Relaxed crystal structures

CsGaSnTe4 (P4/n), relaxed in r2SCAN+rVV10:
{"group": "P4/n", "origin": 1, "cell": {"a": 9.125, "c": 6.829}, "sites": [["Cs", "2c", 0, 0.5, 0.1262], ["Ga", "2a", 0, 0, 0], ["Sn", "2b", 0, 0, 0.5], ["Te", "8g", 0.1882, 0.1323, 0.2384]]}

Hg2GaTe3I (Cm), relaxed in r2SCAN+rVV10:
{"group": "Cm", "cell": {"a": 9.024, "b": 9.018, "c": 7.466, "beta": 126.09}, "sites": [["Ga", "2a", 0, 0, 0], ["Hg", "4b", 0.5629, 0.2939, 0.5464], ["I", "2a", 0.3696, 0, 0.2572], ["Te", "2a", 0.8547, 0, 0.2175], ["Te", "4b", 0.9374, 0.2581, 0.8103]]}

Hg2GaTe3I (P21), relaxed in r2SCAN+rVV10:
{"group": "P2_1", "cell": {"a": 6.242, "b": 12.34, "c": 6.199, "beta": 88.65}, "sites": [["Ga", "2a", 0.7355, 0, 0.7424], ["Hg", "2a", 0.2841, 0.9855, 0.304], ["Hg", "2a", 0.2942, 0.2784, 0.7287], ["I", "2a", 0.977, 0.1231, -0.0086], ["Te", "2a", 0.5591, 0.1364, 0.4797], ["Te", "2a", 0.4696, 0.8709, 0.9494], ["Te", "2a", 0.0006, 0.8622, 0.5527]]}

HgAuGaTe2I2 (P21), relaxed in r2SCAN+rVV10:
{"group": "P2_1", "cell": {"a": 6.554, "b": 11.298, "c": 6.633, "beta": 89.74}, "sites": [["Ga", "2a", 0.7741, 0, 0.7347], ["Au", "2a", 0.2694, 0.9796, 0.462], ["Hg", "2a", 0.3435, 0.2853, 0.6984], ["I", "2a", 0.9892, 0.1204, -0.0179], ["Te", "2a", 0.5735, 0.125, 0.4717], ["I", "2a", 0.4876, 0.8846, 0.9506], ["Te", "2a", -0.0204, 0.8345, 0.5534]]}

Hg2GaTe3I (Pmn21), relaxed in r2SCAN+rVV10:
{"group": "Pmn2_1", "cell": {"a": 8.912, "b": 7.45, "c": 7.303}, "sites": [["Ga", "2a", 0, 0.8357, 0], ["Hg", "4b", 0.2105, 0.3538, 0.0535], ["I", "2a", 0, 0.8298, 0.3683], ["Te", "2a", 0, 0.1558, 0.8572], ["Te", "4b", 0.264, 0.7017, 0.929]]}

Hg2GaTe3Br (P21), relaxed in r2SCAN+rVV10:
{"group": "P2_1", "cell": {"a": 6.211, "b": 12.183, "c": 6.138, "beta": 88.54}, "sites": [["Ga", "2a", 0.7458, 0, 0.7481], ["Hg", "2a", 0.2896, 0.9796, 0.3126], ["Hg", "2a", 0.2941, 0.2756, 0.7268], ["Br", "2a", 0.977, 0.1103, 0.9748], ["Te", "2a", 0.5675, 0.1341, 0.4763], ["Te", "2a", 0.4722, 0.8685, 0.9473], ["Te", "2a", 0.0034, 0.8551, 0.5582]]}

Hg4Ga2Te6IBr (P1), relaxed in r2SCAN+rVV10:
{"group": "P1", "cell": {"a": 6.223, "b": 12.252, "c": 6.176, "alpha": 90.12, "beta": 88.57, "gamma": 90.17}, "sites": [["Ga", "1a", 0.7458, 0.003, 0.7481], ["Hg", "1a", 0.2899, 0.9827, 0.3098], ["Hg", "1a", 0.292, 0.2755, 0.7254], ["Br", "1a", 0.9759, 0.113, 0.9742], ["Te", "1a", 0.5675, 0.1359, 0.4777], ["Te", "1a", 0.4714, 0.8728, 0.9466], ["Te", "1a", 0.0007, 0.8604, 0.553], ["Ga", "1a", 0.2644, 0.4958, 0.258], ["Hg", "1a", 0.7157, 0.4812, 0.694], ["Hg", "1a", 0.7039, 0.7775, 0.2693], ["I", "1a", 0.0225, 0.6195, 0.0084], ["Te", "1a", 0.441, 0.6337, 0.521], ["Te", "1a", 0.5297, 0.3652, 0.05], ["Te", "1a", 0.9965, 0.3557, 0.4427]]}

Hg2GaTe3Br (Pc), relaxed in r2SCAN+rVV10:
{"group": "Pn", "cell": {"a": 8.538, "b": 7.543, "c": 7.269, "beta": 89.07}, "sites": [["Ga", "2a", 0, 0.8244, 0], ["Hg", "2a", 0.5013, 0.7877, 0.0462], ["Hg", "2a", 0.192, 0.3476, 0.0355], ["Br", "2a", -0.0113, 0.8255, 0.3367], ["Te", "2a", 0.4408, 0.8499, 0.4141], ["Te", "2a", 0.2657, 0.3782, 0.4058], ["Te", "2a", 0.7403, 0.3286, 0.3488]]}

Hg4Ga2Te6IBr (Pm), relaxed in r2SCAN+rVV10:
{"group": "Pm", "cell": {"a": 6.383, "b": 4.325, "c": 17.467, "beta": 86.73}, "sites": [["Br", "1a", 0.797, 0, 0.04], ["Ga", "1a", 0.0414, 0, 0.1356], ["Te", "1b", 0.2824, 0.5, 0.1055], ["Hg", "1b", 0.5577, 0.5, 0.2196], ["Te", "1a", 0.8079, 0, 0.2646], ["Hg", "1a", 0.0414, 0, 0.4199], ["Te", "1b", 0.2878, 0.5, 0.3713], ["Hg", "1b", 0.5296, 0.5, 0.4941], ["Te", "1a", 0.7611, 0, 0.5426], ["Hg", "1a", -0.0147, 0, 0.6948], ["Te", "1b", 0.2474, 0.5, 0.6484], ["Ga", "1b", 0.4418, 0.5, 0.7773], ["Te", "1a", 0.6717, 0, 0.8077], ["I", "1b", 0.1532, 0.5, 0.8845]]}

Hg4Ga2Te6IBr (Cm), relaxed in r2SCAN+rVV10:
{"group": "Cm", "cell": {"a": 34.017, "b": 4.331, "c": 6.394, "beta": 90.27}, "sites": [["Br", "2a", 0.0206, 0, 0.8032], ["Ga", "2a", 0.07, 0, 0.0622], ["Te", "2a", 0.5541, 0, 0.2954], ["Hg", "2a", 0.6122, 0, 0.5913], ["Te", "2a", 0.1356, 0, 0.8469], ["Hg", "2a", 0.2148, 0, 0.1081], ["Te", "2a", 0.69, 0, 0.3459], ["Hg", "2a", 0.7532, 0, 0.6074], ["Te", "2a", 0.2776, 0, 0.8479], ["Hg", "2a", 0.3553, 0, 0.0966], ["Te", "2a", 0.8318, 0, 0.3516], ["Ga", "2a", 0.8976, 0, 0.5702], ["Te", "2a", 0.4135, 0, 0.8035], ["I", "2a", 0.9517, 0, 0.2935]]}
